Relaxed structures: Cu3TaS3Te

Shear strain was applied to Cu3TaS3Te between [0001] and [1-100]. The strain is the decrease of the right angle between them, in hundredths of a radian. Indices refer to the conventional cell of the ordered crystal (R3m). Only the atoms relaxed in the strained cells.

Cu3TaS3Te (R3m), relaxed in HSE06 (our DFT code):
{"group": "R3m", "cell": {"a": 8.199, "c": 9.458}, "sites": [["Cu", "9b", 0.1698, 0.3396, 0.6665], ["S", "9b", 0.0301, 0.5151, 0.5801], ["Ta", "3a", 0, 0, 0.8299], ["Te", "3a", 0, 0, 0.5513]]}

Cu3TaS3Te (R3m), relaxed in TM (VASP):
{"group": "R3m", "cell": {"a": 7.921, "c": 9.305}, "sites": [["Cu", "9b", 0.1694, 0.3388, 0.6665], ["S", "9b", 0.0163, 0.5082, 0.5822], ["Ta", "3a", 0, 0, 0.83], ["Te", "3a", 0, 0, 0.5448]]}

Cu3TaS3Te (R3m), +1.12% shear strain between [0001] and [1-100], relaxed in HSE06 (our DFT code):
{"group": "Cm", "cell": {"a": 7.928, "b": 8.198, "c": 5.658, "beta": 93.42}, "sites": [["Cu", "2a", 0.3359, 0.5, 0.3267], ["Cu", "4b", 0.0815, 0.2454, 0.8368], ["S", "2a", 0.0642, 0, 0.6104], ["S", "4b", 0.3379, 0.2723, 0.0653], ["Ta", "2a", 0.33, 0.5, 0.8296], ["Te", "2a", 0.052, 0.5, 0.55]]}

Cu3TaS3Te (R3m), +1.12% shear strain between [0001] and [1-100], relaxed in PBEsol (our DFT code):
{"group": "Cm", "cell": {"a": 7.723, "b": 7.977, "c": 5.508, "beta": 93.33}, "sites": [["Cu", "2a", 0.3368, 0.5, 0.3256], ["Cu", "4b", 0.0813, 0.2443, 0.8378], ["S", "2a", 0.0717, 0, 0.6038], ["S", "4b", 0.3382, 0.2652, 0.0725], ["Ta", "2a", 0.3293, 0.5, 0.8287], ["Te", "2a", 0.044, 0.5, 0.5422]]}

Cu3TaS3Te (R3m), +1.12% shear strain between [0001] and [1-100], relaxed in r2SCAN (our DFT code):
{"group": "Cm", "cell": {"a": 7.836, "b": 8.072, "c": 5.581, "beta": 93.1}, "sites": [["Cu", "2a", 0.3367, 0.5, 0.3262], ["Cu", "4b", 0.0817, 0.2447, 0.8376], ["S", "2a", 0.0683, 0, 0.6055], ["S", "4b", 0.3374, 0.2677, 0.0692], ["Ta", "2a", 0.3296, 0.5, 0.8291], ["Te", "2a", 0.0481, 0.5, 0.5465]]}

Cu3TaS3Te (R3m), +1.12% shear strain between [0001] and [1-100], relaxed in TM (VASP):
{"group": "Cm", "cell": {"a": 7.761, "b": 7.899, "c": 5.494, "beta": 92.1}, "sites": [["Cu", "2a", 0.3355, 0.5, 0.3265], ["Cu", "4b", 0.0821, 0.2437, 0.8377], ["S", "2a", 0.0731, 0, 0.5964], ["S", "4b", 0.3362, 0.2612, 0.074], ["Ta", "2a", 0.3297, 0.5, 0.8291], ["Te", "2a", 0.046, 0.5, 0.5455]]}

Cu3TaS3Te (R3m), +2.25% shear strain between [0001] and [1-100], relaxed in HSE06 (our DFT code):
{"group": "Cm", "cell": {"a": 7.971, "b": 8.198, "c": 5.629, "beta": 93.64}, "sites": [["Cu", "2a", 0.3355, 0.5, 0.3266], ["Cu", "4b", 0.0815, 0.2455, 0.8373], ["S", "2a", 0.0634, 0, 0.6106], ["S", "4b", 0.3381, 0.2719, 0.0655], ["Ta", "2a", 0.3301, 0.5, 0.8294], ["Te", "2a", 0.0526, 0.5, 0.5487]]}

Cu3TaS3Te (R3m), +2.25% shear strain between [0001] and [1-100], relaxed in PBEsol (our DFT code):
{"group": "Cm", "cell": {"a": 7.764, "b": 7.977, "c": 5.479, "beta": 93.55}, "sites": [["Cu", "2a", 0.3364, 0.5, 0.3255], ["Cu", "4b", 0.0813, 0.2444, 0.8384], ["S", "2a", 0.071, 0, 0.6041], ["S", "4b", 0.3385, 0.2648, 0.0726], ["Ta", "2a", 0.3295, 0.5, 0.8284], ["Te", "2a", 0.0446, 0.5, 0.541]]}

Cu3TaS3Te (R3m), +2.25% shear strain between [0001] and [1-100], relaxed in r2SCAN (our DFT code):
{"group": "Cm", "cell": {"a": 7.878, "b": 8.072, "c": 5.552, "beta": 93.32}, "sites": [["Cu", "2a", 0.3362, 0.5, 0.3262], ["Cu", "4b", 0.0816, 0.2447, 0.8381], ["S", "2a", 0.0676, 0, 0.6057], ["S", "4b", 0.3377, 0.2674, 0.0693], ["Ta", "2a", 0.3297, 0.5, 0.8288], ["Te", "2a", 0.0487, 0.5, 0.5453]]}

Cu3TaS3Te (R3m), +2.25% shear strain between [0001] and [1-100], relaxed in TM (VASP):
{"group": "Cm", "cell": {"a": 7.802, "b": 7.899, "c": 5.465, "beta": 92.32}, "sites": [["Cu", "2a", 0.3378, 0.5, 0.3253], ["Cu", "4b", 0.0802, 0.2457, 0.84], ["S", "2a", 0.0734, 0, 0.598], ["S", "4b", 0.3357, 0.2608, 0.0738], ["Ta", "2a", 0.3301, 0.5, 0.8279], ["Te", "2a", 0.0477, 0.5, 0.5422]]}

Cu3TaS3Te (R3m), +3.38% shear strain between [0001] and [1-100], relaxed in HSE06 (our DFT code):
{"group": "Cm", "cell": {"a": 8.014, "b": 8.198, "c": 5.599, "beta": 93.86}, "sites": [["Cu", "2a", 0.335, 0.5, 0.3265], ["Cu", "4b", 0.0815, 0.2456, 0.8378], ["S", "2a", 0.0626, 0, 0.6108], ["S", "4b", 0.3384, 0.2716, 0.0658], ["Ta", "2a", 0.3303, 0.5, 0.8292], ["Te", "2a", 0.0533, 0.5, 0.5474]]}

Cu3TaS3Te (R3m), +3.38% shear strain between [0001] and [1-100], relaxed in PBEsol (our DFT code):
{"group": "Cm", "cell": {"a": 7.806, "b": 7.977, "c": 5.451, "beta": 93.76}, "sites": [["Cu", "2a", 0.3359, 0.5, 0.3254], ["Cu", "4b", 0.0812, 0.2445, 0.8389], ["S", "2a", 0.0703, 0, 0.6044], ["S", "4b", 0.3387, 0.2644, 0.0726], ["Ta", "2a", 0.3296, 0.5, 0.8281], ["Te", "2a", 0.0452, 0.5, 0.5398]]}

Cu3TaS3Te (R3m), +3.38% shear strain between [0001] and [1-100], relaxed in r2SCAN (our DFT code):
{"group": "Cm", "cell": {"a": 7.92, "b": 8.072, "c": 5.523, "beta": 93.54}, "sites": [["Cu", "2a", 0.3358, 0.5, 0.3261], ["Cu", "4b", 0.0816, 0.2448, 0.8386], ["S", "2a", 0.0669, 0, 0.606], ["S", "4b", 0.3379, 0.267, 0.0694], ["Ta", "2a", 0.3299, 0.5, 0.8285], ["Te", "2a", 0.0493, 0.5, 0.5442]]}

Cu3TaS3Te (R3m), +3.38% shear strain between [0001] and [1-100], relaxed in LDA (VASP):
{"group": "Cm", "cell": {"a": 7.72, "b": 7.889, "c": 5.391, "beta": 93.77}, "sites": [["Cu", "2a", 0.336, 0.5, 0.3253], ["Cu", "4b", 0.0813, 0.2443, 0.8392], ["S", "2a", 0.0722, 0, 0.6027], ["S", "4b", 0.3389, 0.2626, 0.0745], ["Ta", "2a", 0.3295, 0.5, 0.8278], ["Te", "2a", 0.0428, 0.5, 0.5379]]}

Cu3TaS3Te (R3m), +3.38% shear strain between [0001] and [1-100], relaxed in TM (VASP):
{"group": "Cm", "cell": {"a": 7.844, "b": 7.899, "c": 5.436, "beta": 92.53}, "sites": [["Cu", "2a", 0.338, 0.5, 0.326], ["Cu", "4b", 0.0813, 0.2441, 0.8407], ["S", "2a", 0.0719, 0, 0.5977], ["S", "4b", 0.3358, 0.2604, 0.0735], ["Ta", "2a", 0.3293, 0.5, 0.8274], ["Te", "2a", 0.0474, 0.5, 0.5414]]}
